Relaxed structures from a DFT study of perovskite SrTiO3 with 4 Ca for Sr in 8 formula units; one quasi-random cell, (001) film at 0% biaxial strain

They can include metastable forms, forms that only their symmetry keeps from distorting, and reference structures, such as a clean host or a free molecule. Many lattices were held, and may come from another functional. Learned potentials proposed many of the starting structures, and made any amorphous part.

A crystal, started in the perovskite structure (CaSrTi2O6), loosely relaxed in PBEsol while clamped as a (001) film:
{"group": "Pmm2", "cell": {"a": 7.682, "b": 7.726, "c": 7.726}, "sites": [["Ca", "1a", 0, 0, 0.0541], ["Ca", "1a", 0, 0, 0.5081], ["Ca", "1c", 0.5, 0, 0.5117], ["Ca", "1d", 0.5, 0.5, 0.5472], ["O", "2e", 0.2504, 0, 0.6966], ["O", "2e", 0.2736, 0, 0.2777], ["O", "2f", 0.2277, 0.5, 0.2164], ["O", "2f", 0.2541, 0.5, 0.7704], ["O", "2g", 0, 0.2233, 0.282], ["O", "2g", 0, 0.2517, 0.7042], ["O", "2h", 0.5, 0.2418, 0.7717], ["O", "2h", 0.5, 0.2625, 0.2079], ["O", "4i", 0.2152, 0.2147, 0.9919], ["O", "4i", 0.2879, 0.2848, 0.4939], ["Sr", "1b", 0, 0.5, 0.4942], ["Sr", "1b", 0, 0.5, 0.9917], ["Sr", "1c", 0.5, 0, 0.0114], ["Sr", "1d", 0.5, 0.5, 0.9992], ["Ti", "4i", 0.2461, 0.2434, 0.7559], ["Ti", "4i", 0.2554, 0.2525, 0.2619]]}

A crystal, started in the perovskite structure (4 Ca, 24 O, 4 Sr and 8 Ti atoms), loosely relaxed in PBEsol while clamped as a (001) film:
40
Lattice="7.7261 0 0 0 7.7261 0 -0.0013 -0.004 7.6843" pbc="T T T"
O 2.295 2.187 0.029
O 5.516 2.196 0.029
O 1.735 5.486 0.027
O 6.061 5.496 0.027
Sr 0.031 7.579 0.04
Sr 3.891 0.078 0.057
Ca 0.009 3.819 0.078
Ca 3.884 3.971 0.126
O 5.959 -0.001 1.738
O 0.043 2.132 1.681
O 3.899 5.896 1.657
O 1.848 7.724 1.739
Ti 1.944 1.866 1.992
Ti 5.81 1.862 2.001
Ti 1.986 5.713 2.016
Ti 5.775 5.721 2.014
O 2.194 3.854 2.199
O 5.618 3.857 2.202
O 0.039 5.64 2.17
O 3.905 1.723 2.274
O 1.7 1.743 3.869
O 6.109 1.746 3.87
Sr 0.026 3.725 3.9
Ca 3.89 3.657 3.9
O 2.222 6.046 3.871
O 5.568 6.056 3.872
Sr 0.026 7.578 3.906
Ca 3.875 7.709 3.94
O 3.904 1.764 5.474
O 2.15 3.853 5.516
O 5.657 3.856 5.513
O 0.038 5.668 5.583
Ti 1.975 5.69 5.825
Ti 5.784 5.699 5.826
Ti 1.957 1.889 5.858
Ti 5.799 1.886 5.85
O 1.872 0.005 5.997
O 5.932 0.006 5.999
O 0.042 2.122 6.085
O 3.898 5.877 6.086

A crystal, started in the perovskite structure (CaSrTi2O6), relaxed in PBEsol while clamped as a (001) film:
{"group": "Pm", "cell": {"a": 7.726, "b": 7.686, "c": 7.726, "beta": 90.0}, "sites": [["Ca", "1a", 0.4985, 0, 0.5014], ["Ca", "1a", 0.953, 0, 0.4993], ["Ca", "1b", 0.4591, 0.5, 0.0026], ["Ca", "1b", 0.4965, 0.5, 0.5238], ["O", "1a", 0.2982, 0, 0.2475], ["O", "1a", 0.3038, 0, 0.7479], ["O", "1a", 0.7229, 0, 0.7214], ["O", "1a", 0.7276, 0, 0.2739], ["O", "1b", 0.2342, 0.5, 0.7396], ["O", "1b", 0.236, 0.5, 0.2518], ["O", "1b", 0.7954, 0.5, 0.235], ["O", "1b", 0.7984, 0.5, 0.759], ["O", "2c", 0.0136, 0.2148, 0.712], ["O", "2c", 0.0145, 0.2178, 0.2849], ["O", "2c", 0.2345, 0.2526, 0.9964], ["O", "2c", 0.3105, 0.2521, 0.4986], ["O", "2c", 0.5115, 0.2821, 0.2095], ["O", "2c", 0.5129, 0.2906, 0.7828], ["O", "2c", 0.7267, 0.2732, 0.4978], ["O", "2c", 0.7909, 0.2282, 0.9976], ["Sr", "1a", 0.0142, 0, 0.0093], ["Sr", "1a", 0.511, 0, 0.0018], ["Sr", "1b", 0.0066, 0.5, 0.0014], ["Sr", "1b", 0.9952, 0.5, 0.4998], ["Ti", "2c", 0.2487, 0.2454, 0.748], ["Ti", "2c", 0.2524, 0.2472, 0.2613], ["Ti", "2c", 0.7425, 0.2562, 0.2516], ["Ti", "2c", 0.7464, 0.2541, 0.7567]]}

A crystal, started in the perovskite structure (CaSrTi2O6), relaxed in r2SCAN+rVV10 while clamped as a (001) film:
{"group": "Pm", "cell": {"a": 7.735, "b": 7.697, "c": 7.735, "beta": 90.0}, "sites": [["Ca", "1a", 0.4997, 0, 0.4997], ["Ca", "1a", 0.9564, 0, 0.5006], ["Ca", "1b", 0.4629, 0.5, 0.9992], ["Ca", "1b", 0.4965, 0.5, 0.4906], ["O", "1a", 0.2989, 0, 0.7505], ["O", "1a", 0.3013, 0, 0.2521], ["O", "1a", 0.7247, 0, 0.2765], ["O", "1a", 0.7267, 0, 0.7262], ["O", "1b", 0.2346, 0.5, 0.2578], ["O", "1b", 0.2355, 0.5, 0.7465], ["O", "1b", 0.7948, 0.5, 0.7633], ["O", "1b", 0.7964, 0.5, 0.24], ["O", "2c", 0.0138, 0.2161, 0.2856], ["O", "2c", 0.0141, 0.2176, 0.7165], ["O", "2c", 0.2365, 0.2518, 0.002], ["O", "2c", 0.3073, 0.2523, 0.501], ["O", "2c", 0.5118, 0.2846, 0.7858], ["O", "2c", 0.5124, 0.2883, 0.2182], ["O", "2c", 0.7277, 0.2718, 0.5014], ["O", "2c", 0.7884, 0.2294, 0.0015], ["Sr", "1a", 0.0131, 0, 0.9967], ["Sr", "1a", 0.5105, 0, 0.9996], ["Sr", "1b", 0.0071, 0.5, 0.9996], ["Sr", "1b", 0.9969, 0.5, 0.5004], ["Ti", "2c", 0.25, 0.246, 0.2545], ["Ti", "2c", 0.2515, 0.2468, 0.7419], ["Ti", "2c", 0.7438, 0.2555, 0.7507], ["Ti", "2c", 0.7454, 0.2547, 0.2461]]}

A crystal, started in the perovskite structure (CaSrTi2O6), relaxed in LDA while clamped as a (001) film:
{"group": "Pm", "cell": {"a": 7.645, "b": 7.62, "c": 7.645, "beta": 90.0}, "sites": [["Ca", "1a", 0.4987, 0, 0.5006], ["Ca", "1a", 0.9529, 0, 0.4993], ["Ca", "1b", 0.4597, 0.5, 0.0022], ["Ca", "1b", 0.4944, 0.5, 0.5174], ["O", "1a", 0.2985, 0, 0.2446], ["O", "1a", 0.3029, 0, 0.7528], ["O", "1a", 0.7217, 0, 0.7192], ["O", "1a", 0.7249, 0, 0.2787], ["O", "1b", 0.2338, 0.5, 0.7363], ["O", "1b", 0.2354, 0.5, 0.2582], ["O", "1b", 0.7959, 0.5, 0.2337], ["O", "1b", 0.7986, 0.5, 0.7626], ["O", "2c", 0.0126, 0.2144, 0.7125], ["O", "2c", 0.0129, 0.2169, 0.2857], ["O", "2c", 0.2339, 0.2569, 0.9981], ["O", "2c", 0.312, 0.2484, 0.4995], ["O", "2c", 0.5108, 0.2836, 0.2104], ["O", "2c", 0.5117, 0.2907, 0.7843], ["O", "2c", 0.7262, 0.2764, 0.4991], ["O", "2c", 0.7906, 0.2248, 0.9988], ["Sr", "1a", 0.0177, 0, 0.0054], ["Sr", "1a", 0.5143, 0, 0.0013], ["Sr", "1b", 0.0076, 0.5, 0.0009], ["Sr", "1b", 0.9937, 0.5, 0.4996], ["Ti", "2c", 0.2506, 0.2459, 0.7463], ["Ti", "2c", 0.2528, 0.2471, 0.2593], ["Ti", "2c", 0.7443, 0.2556, 0.2499], ["Ti", "2c", 0.7468, 0.2543, 0.7545]]}
